Relaxed surfaces of Cd2AgInS4 (I-4)

Miller indices refer to the conventional cell with roughly a = 5.8 Å, c = 11.6 Å. A slab's termination, or an adsorbate's site, needn't be the most stable one. Unless it was free, the lattice is the bulk crystal's, which may come from another functional.

A (102) slab (5 Ag, 10 Cd, 5 In and 20 S atoms), relaxed in r2SCAN+rVV10 with the first 8 atoms held:
40
Lattice="5.8 0 0 0 16.4831 0 0 0 22.7132" pbc="T T F"
S 1.476 14.469 11.321
Cd 0 0.039 11.359
S 1.418 2.133 11.355
In 0 4.16 11.359
S 1.424 6.182 11.366
Ag 0 8.281 11.359
S 1.482 10.338 11.393
Cd 0 12.401 11.359
S 1.488 2.066 6.764
S 1.437 10.182 7.105
S 1.466 6.191 7.216
S 1.646 14.483 7.192
Cd 0.387 0.082 7.688
Cd 0.355 3.977 7.682
Ag 0.511 12.379 7.745
In 0.338 8.217 7.888
Ag 2.526 2.032 9.03
Cd 2.808 10.458 9.196
S 4.276 0.082 9.331
Cd 2.93 6.086 9.314
S 4.221 8.284 9.344
S 4.339 12.434 9.294
In 2.93 14.477 9.251
S 4.326 4.002 9.365
S 4.418 4.192 13.404
S 4.237 8.284 13.362
In 2.931 10.362 13.419
S 4.225 12.48 13.376
S 4.324 16.438 13.437
Cd 2.935 2.156 13.453
Cd 2.781 6.139 13.591
Ag 2.552 14.499 13.641
In 0.415 0.023 14.969
Ag 0.57 4.159 15.023
Cd 0.342 8.207 14.955
Cd 0.319 12.484 14.968
S 1.54 10.385 15.453
S 1.608 1.989 15.596
S 1.563 6.278 15.736
S 1.383 14.496 15.878

A (100) slab (4 Ag, 8 Cd, 4 In and 16 S atoms), relaxed in r2SCAN+rVV10:
32
Lattice="5.8 0 0 0 11.7104 0 0 0 26.0529" pbc="T T F"
S 4.125 10.674 6.921
S 1.341 7.238 7.038
Cd 2.938 8.865 7.947
Cd 5.629 10.934 8.683
In 0.335 6.505 8.988
Ag 2.906 2.976 9.675
S 4.094 7.332 9.983
S 4.496 1.297 10.14
S 1.641 10.104 10.092
S 1.221 4.531 10.226
Ag 5.754 8.685 11.318
In 2.882 11.683 11.512
Cd 5.721 2.868 11.707
Cd 2.929 5.838 11.68
S 4.374 10.228 12.887
S 1.57 1.452 13.01
S 1.33 7.307 13.042
S 4.326 4.372 13.166
Cd 2.979 8.723 14.346
Cd 5.771 11.693 14.373
In 0.018 5.828 14.541
Ag 2.946 2.83 14.735
S 1.679 10.386 15.827
S 4.204 7.152 15.913
S 1.259 4.249 15.961
S 4.606 1.477 16.07
Ag 5.794 8.831 16.378
In 2.565 0.65 17.065
Cd 3.071 5.079 17.37
Cd 5.762 3.009 18.106
S 1.559 1.383 19.015
S 4.575 4.819 19.132

A (110) slab (3 Ag, 6 Cd, 3 In and 12 S atoms), relaxed in r2SCAN+rVV10 with the first 8 atoms held:
24
Lattice="7.1486 0 0 -2.4429 6.7183 0 0 0 24.6984" pbc="T T F"
Cd 0 0 11.305
S 2.381 0.886 11.309
In 2.353 3.359 11.305
S 4.687 4.177 11.301
S 1.174 4.19 13.314
Cd 3.574 0 13.356
S 5.965 0.824 13.397
Ag -1.221 3.359 13.356
S 2.384 0.795 6.785
S 4.877 4.159 7.101
Cd 2.691 3.079 7.692
In -2.037 6.506 7.708
Ag 3.295 0.131 9.082
S 5.884 0.76 9.165
Cd -1.182 3.302 9.307
S 1.177 4.238 9.263
S 2.248 0.924 15.271
S 4.692 4.254 15.356
In 7.106 0.001 15.514
Cd 2.292 3.464 15.633
Ag 1.307 6.436 16.817
Cd -0.888 3.182 17.012
S 5.922 0.786 17.454
S 1.2 4.177 17.708

A (103) slab (4 Ag, 8 Cd, 4 In and 16 S atoms), relaxed in r2SCAN+rVV10 with the first 12 atoms held:
32
Lattice="5.8 0 0 -2.9 10.4868 0 0 0 26.9486" pbc="T T F"
Cd 2.9 0.863 11.248
S 4.376 2.898 11.617
Cd 2.9 4.904 12.058
S -1.482 6.958 12.465
In 2.9 8.944 12.867
S 1.424 0.439 13.272
Ag 0 2.498 13.677
S 1.482 4.508 14.114
Cd 0 6.538 14.486
S 1.476 8.573 14.855
Cd 2.9 0.092 15.296
S 4.318 2.146 15.704
S 4.687 3.702 7.464
S -1.32 7.728 7.928
Ag 2.997 2.216 8.109
Cd 3.36 5.609 8.427
Cd 3.154 9.242 9.204
S 1.276 1.126 9.274
In 0.007 3.257 9.618
S 1.42 5.283 10.005
Ag -0.341 7.275 10.209
S 1.382 9.22 10.889
In 2.881 4.079 16.154
S -1.601 6.194 16.431
Ag 2.658 8.165 17.186
S -1.501 10.158 17.286
Cd 0.017 1.827 17.873
Cd 0.267 5.945 18.053
S 1.542 3.826 18.174
In 0.404 9.977 18.851
S 1.318 7.783 19.269
S 4.293 1.403 19.762
